Relaxed structures from a DFT study of an adatom of W on free-standing monolayer WSe2 (2H) under 2% biaxial tension

They can include metastable forms and reference structures, such as a clean host or a free molecule. Learned potentials proposed many of the starting structures, and made any amorphous part.

A slab (Se72W37, charge +2), relaxed in r2SCAN+rVV10:
109
Lattice="20.191 0 0 -10.0955 17.4859 0 0 0 19" pbc="T T F"
Se 8.533 16.445 7.524
Se 16.853 2.117 7.643
Se 1.724 4.857 7.623
Se 0 7.802 7.593
Se 3.395 7.754 7.612
Se -1.715 10.705 7.63
Se 1.657 10.671 7.593
Se 5.069 10.65 7.623
Se 4.911 16.404 7.643
Se 3.388 1.943 7.677
Se 6.773 1.941 7.703
Se -0.002 1.991 7.674
Se 5.096 4.838 7.658
Se 8.464 4.828 7.712
Se -1.662 4.914 7.662
Se 15.149 4.855 7.734
Se 6.771 7.739 7.658
Se 10.119 7.736 7.703
Se -3.388 7.793 7.654
Se 13.45 7.757 7.707
Se -5.082 10.702 7.671
Se 8.424 10.666 7.677
Se 11.76 10.686 7.694
Se -6.766 13.621 7.69
Se -3.396 13.622 7.671
Se -0.03 13.609 7.654
Se 3.327 13.554 7.662
Se 6.688 13.578 7.673
Se 10.061 13.601 7.697
Se -8.431 16.544 7.698
Se -5.057 16.53 7.694
Se -1.676 16.531 7.707
Se 1.687 16.511 7.734
Se 10.172 1.947 7.759
Se 11.813 4.789 7.758
Se 13.557 1.887 7.885
W 16.808 0.01 8.924
W 1.692 8.738 9.24
W 3.354 0.017 9.336
W 6.726 0.003 9.346
W 20.138 0.063 9.307
W 1.703 2.94 9.303
W 5.07 2.917 9.323
W 3.396 5.827 9.274
W 6.756 5.814 9.321
W -3.343 5.876 9.325
W 0.059 5.888 9.252
W 5.064 8.717 9.274
W 8.422 8.723 9.323
W 11.773 8.745 9.346
W -5.051 8.763 9.32
W -1.678 8.761 9.268
W -0.013 11.644 9.268
W 3.343 11.577 9.252
W 6.719 11.627 9.303
W -3.385 11.669 9.3
W 10.075 11.658 9.336
W 13.438 11.673 9.329
W 1.652 14.529 9.325
W -5.072 14.584 9.329
W -1.702 14.564 9.32
W 8.332 14.586 9.307
W 11.739 14.594 9.333
W 8.446 2.901 9.373
W 11.836 2.881 9.441
W -1.649 3.006 9.351
W 10.124 5.807 9.373
W 13.47 5.825 9.376
W 4.986 14.497 9.351
W 0.007 17.48 9.376
W 15.278 2.981 9.479
W 3.374 17.335 9.479
Se 1.715 4.895 10.922
Se -1.572 5.015 10.928
Se -3.34 7.827 10.949
Se 0.028 7.812 10.902
Se 3.369 7.769 10.905
Se 1.662 10.642 10.902
Se 5.031 10.639 10.922
Se -1.687 10.688 10.921
Se 3.284 13.426 10.928
Se -0.035 13.55 10.949
Se 8.176 16.651 10.863
W 15.882 0.546 11.041
Se 6.73 1.942 10.991
Se 10.11 1.922 11.042
Se 0.033 1.985 10.962
Se 3.372 1.966 10.965
Se 5.055 4.866 10.952
Se 8.417 4.855 11
Se 11.803 4.855 11.043
Se 15.175 4.968 11.033
Se 6.727 7.761 10.952
Se 10.096 7.772 10.991
Se 13.468 7.803 10.987
Se -5.055 10.707 10.961
Se 8.396 10.668 10.965
Se 11.763 10.701 10.981
Se -6.763 13.619 10.974
Se -3.388 13.596 10.961
Se 6.71 13.551 10.962
Se 10.034 13.633 10.958
Se 1.602 16.432 11.034
Se -5.069 16.52 10.981
Se -1.706 16.492 10.987
Se -8.472 16.551 10.959
Se 13.588 1.868 11.171
Se 17.085 2.566 11.476
Se 4.637 15.979 11.475

A slab (Se72W37, charge +2), relaxed in rev-vdW-DF2:
109
Lattice="20.2228 0 0 -10.1114 17.5135 0 0 0 19" pbc="T T F"
Se 8.55 16.469 7.502
Se 16.874 2.119 7.611
Se 5.103 4.846 7.634
Se -1.667 4.917 7.642
Se 1.726 4.862 7.599
Se -3.394 7.802 7.632
Se 0 7.813 7.569
Se 3.401 7.766 7.589
Se 6.781 7.752 7.634
Se -5.089 10.717 7.65
Se -1.717 10.721 7.608
Se 1.66 10.688 7.569
Se 5.078 10.669 7.599
Se -3.399 13.643 7.65
Se -0.027 13.632 7.632
Se 3.334 13.579 7.641
Se 4.916 16.435 7.61
Se 3.391 1.946 7.655
Se 6.783 1.944 7.682
Se -0.007 1.992 7.653
Se 10.188 1.95 7.738
Se 8.476 4.836 7.69
Se 11.831 4.796 7.738
Se 15.171 4.858 7.716
Se 10.134 7.748 7.682
Se 13.472 7.768 7.687
Se 8.436 10.685 7.655
Se 11.779 10.702 7.673
Se -6.775 13.641 7.668
Se 6.698 13.604 7.653
Se 10.078 13.622 7.676
Se 1.692 16.541 7.715
Se -8.443 16.569 7.676
Se -5.064 16.556 7.673
Se -1.677 16.558 7.687
Se 13.582 1.888 7.871
W 16.835 0.01 8.915
W 0.06 5.896 9.243
W 1.695 8.751 9.232
W 3.35 11.595 9.243
W 3.359 0.017 9.33
W 6.737 0.004 9.34
W 20.169 0.06 9.3
W 1.703 2.945 9.296
W 5.076 2.922 9.316
W -1.663 3.003 9.344
W 3.4 5.836 9.266
W 6.765 5.824 9.314
W -3.349 5.882 9.32
W 5.072 8.732 9.266
W 8.434 8.737 9.316
W -5.058 8.775 9.315
W -1.679 8.773 9.261
W 11.791 8.758 9.34
W 6.727 11.648 9.296
W -3.388 11.686 9.294
W -0.011 11.662 9.261
W 10.091 11.677 9.33
W 13.46 11.69 9.324
W 4.994 14.534 9.344
W -5.079 14.606 9.324
W -1.702 14.588 9.315
W 1.658 14.555 9.32
W 8.347 14.612 9.3
W 11.759 14.616 9.327
W 8.458 2.906 9.367
W 11.853 2.886 9.436
W 10.138 5.817 9.367
W 13.49 5.833 9.372
W 0.008 17.509 9.372
W 15.309 2.982 9.48
W 3.386 17.358 9.48
Se 1.716 4.902 10.931
Se -1.573 5.02 10.935
Se 0.029 7.823 10.91
Se 3.374 7.782 10.912
Se -1.687 10.704 10.93
Se 1.666 10.658 10.91
Se 5.039 10.658 10.931
Se 3.293 13.448 10.935
Se 8.194 16.674 10.873
W 15.901 0.551 11.045
Se 6.739 1.946 11.001
Se 0.028 1.985 10.97
Se 3.375 1.97 10.973
Se 5.061 4.874 10.96
Se 8.427 4.864 11.009
Se 15.199 4.976 11.047
Se -3.343 7.837 10.959
Se 6.736 7.774 10.96
Se 10.11 7.786 11.001
Se 13.49 7.816 10.998
Se -5.061 10.723 10.971
Se 8.407 10.687 10.973
Se 11.781 10.718 10.991
Se -6.772 13.64 10.983
Se -3.391 13.616 10.971
Se -0.032 13.571 10.959
Se 6.721 13.577 10.97
Se 10.051 13.654 10.968
Se -5.076 16.546 10.991
Se -1.709 16.518 10.998
Se 1.604 16.457 11.048
Se -8.484 16.577 10.968
Se 10.123 1.927 11.053
Se 11.819 4.864 11.054
Se 13.6 1.877 11.181
Se 17.114 2.575 11.498
Se 4.642 16.001 11.497

A slab (Se72W37, charge +1, net moment 1 μB), relaxed in rev-vdW-DF2:
109
Lattice="20.2228 0 0 -10.1114 17.5135 0 0 0 19" pbc="T T F"
Se 8.587 16.448 7.499
Se 1.727 4.865 7.639
Se 0 7.815 7.609
Se 3.402 7.766 7.629
Se -1.72 10.723 7.642
Se 1.658 10.687 7.609
Se 5.077 10.667 7.639
Se 3.398 1.948 7.688
Se 6.79 1.945 7.721
Se -0.004 2.002 7.685
Se 16.875 2.138 7.678
Se 5.107 4.846 7.675
Se 8.484 4.831 7.736
Se -1.669 4.928 7.686
Se 6.783 7.749 7.675
Se 10.137 7.742 7.722
Se -3.393 7.809 7.67
Se 13.47 7.774 7.725
Se -5.09 10.72 7.682
Se 8.438 10.678 7.688
Se 11.78 10.701 7.704
Se -6.774 13.641 7.697
Se -3.403 13.643 7.682
Se -0.033 13.628 7.67
Se 3.324 13.576 7.686
Se 6.691 13.597 7.685
Se 10.082 13.613 7.702
Se 4.901 16.425 7.678
Se -8.433 16.57 7.702
Se -5.063 16.555 7.704
Se -1.683 16.555 7.725
Se 10.203 1.946 7.791
Se 11.842 4.785 7.791
Se 15.169 4.871 7.764
Se 1.681 16.535 7.764
Se 13.618 1.867 7.966
W 6.765 17.5 8.911
W 20.174 0.057 9.318
W 1.709 2.942 9.329
W 3.403 5.835 9.304
W 0.06 5.901 9.283
W 5.074 8.73 9.304
W -1.681 8.78 9.297
W 1.695 8.751 9.27
W 3.346 11.592 9.283
W 6.733 11.643 9.329
W -3.393 11.688 9.327
W -0.018 11.66 9.297
W 8.353 14.608 9.318
W 3.364 0.017 9.36
W 6.731 0.001 9.376
W 5.081 2.92 9.353
W 8.463 2.901 9.41
W -1.641 3.021 9.39
W 6.77 5.821 9.354
W 10.146 5.814 9.41
W -3.354 5.904 9.367
W 13.491 5.851 9.416
W 8.438 8.735 9.353
W -5.059 8.784 9.351
W 11.791 8.765 9.376
W 10.094 11.673 9.36
W 13.458 11.693 9.354
W 1.636 14.547 9.367
W 4.99 14.505 9.39
W -5.082 14.606 9.354
W -1.711 14.583 9.351
W 11.761 14.616 9.352
W -0.007 17.499 9.416
W 11.867 2.879 9.493
W 15.328 3.044 9.565
W 3.342 17.312 9.565
Se 0.028 7.828 10.947
Se 3.375 7.781 10.949
Se 1.662 10.656 10.947
Se 8.196 16.673 10.887
W 15.932 0.531 11.015
Se 6.74 1.942 11.038
Se 0.035 1.982 11.001
Se 3.378 1.967 11.007
Se 1.717 4.899 10.966
Se 5.064 4.872 10.997
Se 8.433 4.861 11.049
Se -1.57 5.034 10.981
Se 6.739 7.773 10.997
Se 10.114 7.787 11.038
Se 13.487 7.834 11.037
Se -3.342 7.857 11
Se -5.066 10.731 11.004
Se -1.693 10.707 10.966
Se 5.042 10.658 10.966
Se 8.412 10.686 11.007
Se 11.781 10.724 11.024
Se 3.282 13.438 10.981
Se -6.777 13.642 11.012
Se -3.4 13.616 11.004
Se -0.049 13.56 11
Se 6.727 13.574 11.001
Se 10.05 13.655 10.991
Se -5.082 16.543 11.024
Se -1.726 16.511 11.037
Se -8.486 16.577 10.991
Se 10.127 1.919 11.1
Se 11.827 4.865 11.1
Se 15.193 5.035 11.111
Se 1.551 16.433 11.111
Se 13.623 1.864 11.225
Se 17.084 2.605 11.501
Se 4.6 16.011 11.5

A slab (Se72W37), relaxed in rev-vdW-DF2:
109
Lattice="20.2228 0 0 -10.1114 17.5135 0 0 0 19" pbc="T T F"
Se 8.64 16.417 7.484
Se 3.403 1.949 7.724
Se -0.006 2.008 7.72
Se 5.109 4.846 7.719
Se -1.676 4.938 7.735
Se 1.724 4.867 7.683
Se 6.784 7.747 7.719
Se -3.393 7.815 7.717
Se -0.002 7.817 7.655
Se 3.401 7.766 7.673
Se -5.089 10.72 7.724
Se -1.722 10.724 7.685
Se 1.656 10.689 7.655
Se 5.073 10.668 7.683
Se 8.44 10.673 7.724
Se 11.785 10.698 7.741
Se -6.767 13.637 7.728
Se -3.402 13.642 7.724
Se -0.038 13.626 7.718
Se 3.313 13.579 7.735
Se 6.684 13.596 7.72
Se 10.094 13.598 7.728
Se -8.415 16.567 7.728
Se -5.057 16.553 7.741
Se 6.796 1.944 7.767
Se 16.871 2.146 7.751
Se 8.49 4.828 7.785
Se 15.166 4.883 7.82
Se 10.141 7.737 7.767
Se 13.471 7.778 7.773
Se 4.894 16.427 7.754
Se 1.669 16.532 7.82
Se -1.685 16.554 7.773
Se 10.214 1.94 7.85
Se 11.853 4.779 7.85
Se 13.65 1.849 8.06
W 6.833 17.464 8.914
W 20.181 0.042 9.33
W 3.402 5.835 9.346
W 0.057 5.904 9.329
W 5.074 8.731 9.346
W -1.682 8.788 9.342
W 1.694 8.752 9.313
W 3.342 11.595 9.329
W -0.025 11.658 9.342
W 8.369 14.61 9.331
W 3.371 0.016 9.393
W 1.713 2.938 9.364
W 5.082 2.919 9.394
W -1.629 3.037 9.437
W 6.772 5.82 9.398
W -3.36 5.923 9.422
W 8.44 8.734 9.394
W -5.059 8.792 9.396
W 11.791 8.771 9.419
W 6.738 11.642 9.364
W -3.394 11.69 9.369
W 10.098 11.667 9.393
W 13.459 11.695 9.392
W 1.617 14.543 9.422
W 4.983 14.487 9.437
W -5.083 14.605 9.392
W -1.717 14.58 9.396
W 11.768 14.611 9.377
W -3.385 17.511 9.419
W 8.466 2.898 9.459
W 10.15 5.814 9.458
W 13.494 5.868 9.471
W -0.02 17.488 9.472
W 11.877 2.873 9.553
W 15.338 3.1 9.655
W 3.297 17.275 9.657
W 15.92 0.539 10.95
Se 8.205 16.668 10.907
Se 0.038 1.968 11.028
Se 3.377 1.964 11.042
Se 1.715 4.893 11.004
Se 5.064 4.87 11.038
Se -1.572 5.04 11.032
Se 0.028 7.83 10.99
Se 3.375 7.781 10.99
Se 6.74 7.774 11.038
Se -3.34 7.874 11.049
Se -5.068 10.738 11.046
Se -1.697 10.71 11.011
Se 1.66 10.656 10.99
Se 5.046 10.663 11.004
Se 8.414 10.688 11.043
Se 3.276 13.437 11.032
Se -6.78 13.644 11.047
Se -3.407 13.615 11.046
Se -0.063 13.551 11.049
Se 6.741 13.578 11.028
Se 10.052 13.656 11.014
Se -8.486 16.575 11.014
Se 6.738 1.94 11.08
Se 8.435 4.86 11.094
Se 10.115 7.79 11.08
Se 13.483 7.851 11.085
Se 11.782 10.73 11.063
Se -5.087 16.54 11.063
Se -1.743 16.506 11.085
Se 10.126 1.916 11.151
Se 11.831 4.867 11.151
Se 15.192 5.086 11.185
Se 1.505 16.408 11.186
Se 13.627 1.862 11.275
Se 17.069 2.607 11.516
Se 4.592 16.024 11.515

A slab (Se72W37, charge -1, net moment 1 μB), relaxed in r2SCAN+rVV10:
109
Lattice="20.191 0 0 -10.0955 17.4859 0 0 0 19" pbc="T T F"
Se 8.149 16.362 7.468
Se 15.116 4.858 7.738
Se -3.361 7.799 7.713
Se 13.436 7.757 7.728
Se -5.022 10.675 7.713
Se -1.651 10.704 7.735
Se 11.765 10.661 7.738
Se 10.048 1.942 7.812
Se 13.432 1.945 7.767
Se 16.842 1.998 7.771
Se 8.357 4.825 7.831
Se 11.734 4.842 7.769
Se -1.681 4.92 7.793
Se 6.706 7.73 7.812
Se 10.061 7.741 7.769
Se 0.021 7.8 7.77
Se 3.376 7.768 7.817
Se 1.707 10.698 7.766
Se 5.051 10.676 7.779
Se 8.401 10.66 7.767
Se -6.675 13.57 7.793
Se -3.33 13.604 7.771
Se 0.023 13.614 7.766
Se 3.373 13.604 7.761
Se 6.722 13.559 7.756
Se 10.152 13.586 7.771
Se -1.68 16.525 7.818
Se 1.676 16.522 7.779
Se 5.008 16.527 7.756
Se 6.642 1.936 7.899
Se 0 2.11 7.859
Se 4.998 4.784 7.899
Se 1.689 4.888 7.861
Se -8.268 16.431 7.86
Se -5.019 16.504 7.862
Se 3.225 1.861 8.096
W 9.904 17.376 8.984
W 16.844 0.002 9.338
W 8.424 14.586 9.339
W 13.449 0.009 9.415
W 11.759 2.913 9.423
W 15.12 2.924 9.394
W 10.072 5.814 9.43
W 13.437 5.827 9.383
W 16.781 5.889 9.371
W 8.402 8.727 9.423
W 11.765 8.723 9.383
W 15.138 8.74 9.354
W -1.685 8.774 9.379
W 1.687 8.78 9.427
W 5.052 8.76 9.445
W -3.339 11.639 9.38
W 6.733 11.642 9.415
W 10.092 11.632 9.394
W 13.491 11.588 9.371
W 0.02 11.669 9.399
W 3.379 11.672 9.415
W -1.648 14.556 9.428
W 1.702 14.576 9.415
W 5.054 14.575 9.392
W 0.017 17.481 9.445
W 8.384 2.896 9.487
W -1.728 3.032 9.481
W 6.701 5.812 9.487
W -0.001 5.914 9.46
W 3.353 5.87 9.506
W -8.334 14.473 9.481
W -4.975 14.528 9.461
W -3.335 17.455 9.506
W 4.985 2.878 9.586
W 1.567 3.132 9.694
W -6.601 17.276 9.695
W 0.979 0.564 10.86
Se 8.546 16.591 10.937
Se 16.794 1.937 11.029
Se 15.12 4.875 11.022
Se -3.389 7.814 11.012
Se 13.458 7.77 11.012
Se -5.023 10.643 11.012
Se -1.67 10.693 11.031
Se 11.782 10.656 11.022
Se 6.765 13.625 11.017
Se 10.075 13.575 11.03
Se 5.087 16.532 11.017
Se 10.106 1.936 11.092
Se 13.458 1.952 11.053
Se 8.41 4.855 11.107
Se 11.775 4.861 11.053
Se -1.78 5.024 11.059
Se 3.368 7.846 11.1
Se 6.73 7.784 11.092
Se 10.098 7.766 11.053
Se -0.026 7.863 11.067
Se 1.693 10.72 11.059
Se 5.056 10.713 11.072
Se 8.42 10.678 11.053
Se -6.635 13.432 11.059
Se -3.299 13.531 11.067
Se 0.035 13.591 11.059
Se 3.393 13.616 11.054
Se -1.616 16.479 11.1
Se 1.71 16.508 11.072
Se 6.732 1.915 11.166
Se 5.025 4.872 11.166
Se 1.669 5.096 11.219
Se -4.847 16.383 11.22
Se 3.272 1.889 11.278
Se -0.179 2.588 11.529
Se -7.944 16.035 11.532

A slab (Se72W37, charge -1, net moment 1 μB), relaxed in rev-vdW-DF2:
109
Lattice="20.2228 0 0 -10.1114 17.5135 0 0 0 19" pbc="T T F"
Se 8.159 16.386 7.447
Se 13.455 1.947 7.747
Se 11.753 4.849 7.747
Se 15.141 4.863 7.716
Se -3.365 7.811 7.69
Se 10.076 7.754 7.747
Se 13.457 7.769 7.705
Se -5.03 10.694 7.69
Se -1.655 10.72 7.713
Se 1.708 10.713 7.746
Se 8.414 10.679 7.746
Se 11.782 10.681 7.716
Se 0.021 13.636 7.746
Se 3.376 13.625 7.741
Se 6.731 13.58 7.737
Se 5.015 16.553 7.737
Se 10.063 1.944 7.791
Se 16.876 1.999 7.753
Se 0.009 2.107 7.839
Se 8.37 4.832 7.811
Se -1.679 4.923 7.775
Se 1.691 4.891 7.843
Se 6.715 7.743 7.791
Se 0.021 7.809 7.751
Se 3.38 7.778 7.8
Se 5.057 10.692 7.759
Se -6.688 13.598 7.775
Se -3.338 13.627 7.751
Se 10.169 13.615 7.753
Se -8.282 16.468 7.839
Se -5.031 16.533 7.843
Se 1.676 16.547 7.759
Se -1.686 16.552 7.8
Se 6.651 1.938 7.881
Se 5.004 4.791 7.881
Se 3.223 1.861 8.088
W 9.912 17.398 8.99
W 15.162 8.754 9.346
W 8.434 14.613 9.335
W 6.761 17.511 9.335
W 13.468 0.008 9.41
W 11.778 2.917 9.417
W 15.147 2.927 9.389
W 10.088 5.824 9.423
W 13.459 5.835 9.375
W 16.807 5.897 9.364
W 8.415 8.742 9.417
W 11.783 8.738 9.375
W -1.688 8.787 9.373
W 1.687 8.793 9.424
W 5.059 8.773 9.441
W 13.51 11.607 9.364
W -3.346 11.658 9.374
W 0.018 11.686 9.394
W 3.383 11.689 9.41
W 6.741 11.66 9.41
W 10.108 11.654 9.389
W -1.653 14.579 9.424
W 1.703 14.598 9.41
W 5.059 14.597 9.387
W 0.016 17.508 9.441
W 8.397 2.901 9.483
W -1.721 3.03 9.479
W 6.711 5.822 9.483
W 0.001 5.922 9.459
W 3.356 5.877 9.504
W -8.348 14.509 9.479
W -4.983 14.554 9.459
W -3.344 17.481 9.505
W 4.994 2.883 9.584
W 1.566 3.141 9.698
W -6.608 17.299 9.698
W 0.976 0.563 10.879
Se 16.823 1.936 11.041
Se 15.145 4.882 11.031
Se -3.395 7.826 11.021
Se 13.48 7.783 11.02
Se -5.032 10.66 11.021
Se -1.674 10.709 11.041
Se 11.801 10.675 11.031
Se 6.773 13.645 11.028
Se 10.088 13.601 11.041
Se 5.092 16.557 11.028
Se 8.553 16.614 10.96
Se 10.123 1.939 11.102
Se 13.48 1.955 11.063
Se 8.424 4.864 11.117
Se 11.795 4.87 11.061
Se -1.784 5.031 11.069
Se 6.741 7.797 11.102
Se 10.115 7.78 11.061
Se -0.029 7.876 11.08
Se 3.372 7.86 11.112
Se 1.693 10.737 11.07
Se 5.062 10.729 11.083
Se 8.433 10.696 11.063
Se -6.647 13.453 11.069
Se -3.305 13.551 11.08
Se 0.034 13.611 11.07
Se 3.396 13.636 11.065
Se -1.619 16.504 11.112
Se 1.712 16.533 11.083
Se 6.744 1.918 11.178
Se 5.034 4.881 11.178
Se 1.671 5.109 11.24
Se -4.851 16.406 11.24
Se 3.279 1.894 11.292
Se -0.18 2.6 11.552
Se -7.95 16.058 11.553

A slab (Se72W37, charge -2), relaxed in r2SCAN+rVV10:
109
Lattice="20.191 0 0 -10.0955 17.4859 0 0 0 19" pbc="T T F"
Se 8.09 16.328 7.439
Se -3.358 7.788 7.741
Se 13.448 7.764 7.749
Se -5.03 10.683 7.741
Se 6.674 13.528 7.728
Se 3.337 13.584 7.745
Se 4.958 16.502 7.728
Se 10.065 1.945 7.807
Se 13.446 1.946 7.767
Se 16.871 1.984 7.794
Se 8.378 4.837 7.83
Se -1.663 4.892 7.828
Se 11.755 4.85 7.777
Se 15.138 4.853 7.76
Se 6.717 7.743 7.807
Se 0.014 7.788 7.79
Se 3.373 7.77 7.817
Se 10.078 7.755 7.777
Se -1.666 10.695 7.751
Se 1.686 10.685 7.765
Se 5.035 10.664 7.768
Se 8.409 10.672 7.767
Se 11.772 10.683 7.76
Se -6.69 13.599 7.828
Se -3.344 13.604 7.79
Se 0.002 13.603 7.765
Se 10.154 13.618 7.794
Se -1.68 16.521 7.817
Se 1.657 16.514 7.768
Se 6.674 1.939 7.897
Se 0.04 2.068 7.95
Se 5.016 4.81 7.897
Se 1.697 4.898 7.861
Se -8.283 16.486 7.949
Se -5.005 16.507 7.861
Se 3.282 1.895 8.094
W 9.787 17.306 9.042
W 8.341 14.56 9.321
W 6.685 17.429 9.322
W 11.773 2.913 9.423
W 15.135 2.91 9.403
W 10.088 5.824 9.432
W 13.453 5.828 9.399
W -3.393 5.876 9.401
W -5.048 8.743 9.379
W 8.409 8.739 9.422
W 11.773 8.736 9.399
W -1.686 8.77 9.401
W 1.684 8.777 9.434
W 5.052 8.761 9.44
W -6.703 11.609 9.401
W -3.343 11.641 9.401
W 6.711 11.632 9.403
W 0.009 11.662 9.405
W 3.36 11.66 9.406
W 10.088 11.652 9.403
W -1.652 14.556 9.434
W 1.682 14.566 9.406
W 5.013 14.552 9.372
W 0.018 17.481 9.44
W 3.334 17.482 9.403
W 8.409 2.905 9.483
W -1.693 3.012 9.523
W 6.72 5.829 9.483
W 0.016 5.906 9.485
W 3.359 5.883 9.51
W -8.333 14.513 9.523
W -4.972 14.546 9.485
W -3.321 17.453 9.51
W 5.033 2.906 9.586
W 1.646 3.169 9.706
W -6.528 17.327 9.706
W 1.052 0.607 10.691
Se 8.399 16.506 10.945
Se 16.801 1.89 11.028
Se 15.131 4.858 11.038
Se -3.383 7.808 11.037
Se 13.462 7.772 11.03
Se -5.025 10.652 11.037
Se -1.671 10.692 11.047
Se 8.411 10.69 11.05
Se 11.773 10.674 11.038
Se 3.367 13.601 11.043
Se 6.711 13.598 11.01
Se 10.037 13.604 11.027
Se 5.036 16.499 11.01
Se 10.121 1.936 11.089
Se 13.464 1.938 11.05
Se 8.425 4.864 11.103
Se 11.785 4.86 11.057
Se -1.755 5.005 11.091
Se 6.738 7.797 11.088
Se 10.102 7.776 11.057
Se -0.02 7.861 11.083
Se 3.375 7.854 11.102
Se 1.685 10.716 11.062
Se 5.042 10.707 11.064
Se -6.639 13.463 11.09
Se -3.298 13.538 11.083
Se 0.028 13.587 11.062
Se -1.606 16.482 11.102
Se 1.698 16.499 11.065
Se 6.767 1.926 11.165
Se 5.051 4.897 11.165
Se 1.695 5.114 11.249
Se -4.819 16.396 11.249
Se 3.357 1.938 11.275
Se -0.117 2.558 11.56
Se -7.938 16.105 11.561

A slab (Se72W37, charge -2), relaxed in rev-vdW-DF2:
109
Lattice="20.2228 0 0 -10.1114 17.5135 0 0 0 19" pbc="T T F"
Se 8.107 16.356 7.42
Se 13.47 1.947 7.744
Se 15.162 4.858 7.734
Se -3.362 7.8 7.713
Se 13.468 7.776 7.722
Se -5.038 10.702 7.713
Se -1.668 10.712 7.724
Se 1.688 10.701 7.74
Se 5.041 10.681 7.744
Se 8.421 10.691 7.744
Se 11.788 10.702 7.734
Se 0 13.625 7.74
Se 3.342 13.605 7.721
Se 6.685 13.552 7.706
Se 1.659 16.539 7.744
Se 4.968 16.527 7.707
Se 10.08 1.947 7.783
Se 16.904 1.984 7.776
Se 8.389 4.843 7.806
Se -1.662 4.894 7.806
Se 1.7 4.898 7.839
Se 11.773 4.856 7.751
Se 0.015 7.797 7.764
Se 3.377 7.778 7.795
Se 6.726 7.756 7.783
Se 10.092 7.767 7.751
Se -6.704 13.627 7.806
Se -3.352 13.628 7.764
Se 10.17 13.647 7.775
Se -5.02 16.537 7.839
Se -1.687 16.549 7.795
Se 6.681 1.941 7.875
Se 0.047 2.066 7.925
Se 5.021 4.815 7.875
Se -8.298 16.521 7.924
Se 3.279 1.893 8.082
W 9.801 17.333 9.051
W 8.352 14.589 9.318
W 6.699 17.452 9.318
W 11.792 2.916 9.413
W 15.161 2.914 9.395
W 10.103 5.833 9.422
W 13.474 5.836 9.388
W -3.399 5.885 9.389
W -5.056 8.757 9.366
W -1.688 8.783 9.389
W 1.685 8.79 9.425
W 5.059 8.775 9.431
W 8.421 8.754 9.413
W 11.791 8.751 9.387
W -6.714 11.627 9.389
W -3.349 11.66 9.389
W 0.008 11.68 9.395
W 3.364 11.678 9.397
W 6.72 11.651 9.396
W 10.104 11.672 9.395
W -1.657 14.578 9.425
W 1.684 14.588 9.397
W 5.02 14.574 9.365
W 0.017 17.507 9.431
W 3.338 17.508 9.396
W 8.421 2.908 9.475
W -1.687 3.012 9.519
W 6.729 5.839 9.475
W 0.018 5.914 9.478
W 3.362 5.888 9.504
W -8.346 14.547 9.519
W -4.981 14.572 9.478
W -3.331 17.481 9.504
W 5.041 2.91 9.581
W 1.643 3.174 9.707
W -6.541 17.35 9.707
W 1.046 0.604 10.733
Se 16.829 1.89 11.036
Se 15.156 4.866 11.043
Se -3.389 7.82 11.04
Se 13.484 7.785 11.033
Se -5.033 10.668 11.04
Se 11.792 10.692 11.043
Se 6.72 13.618 11.02
Se 10.051 13.629 11.036
Se 5.042 16.524 11.02
Se 8.409 16.53 10.97
Se 10.137 1.938 11.095
Se 13.485 1.941 11.057
Se 8.438 4.872 11.109
Se 11.804 4.868 11.061
Se -1.759 5.016 11.096
Se 6.747 7.81 11.095
Se 10.118 7.789 11.061
Se -0.022 7.874 11.09
Se 3.379 7.866 11.109
Se -1.675 10.709 11.051
Se 1.686 10.733 11.068
Se 5.048 10.724 11.072
Se 8.423 10.708 11.056
Se -6.647 13.482 11.095
Se -3.303 13.557 11.09
Se 0.027 13.607 11.068
Se 3.37 13.622 11.05
Se -1.61 16.507 11.109
Se 1.7 16.523 11.072
Se 6.778 1.928 11.174
Se 5.058 4.906 11.174
Se 3.362 1.941 11.288
Se 1.696 5.125 11.265
Se -4.825 16.419 11.265
Se -0.12 2.579 11.579
Se -7.938 16.12 11.58
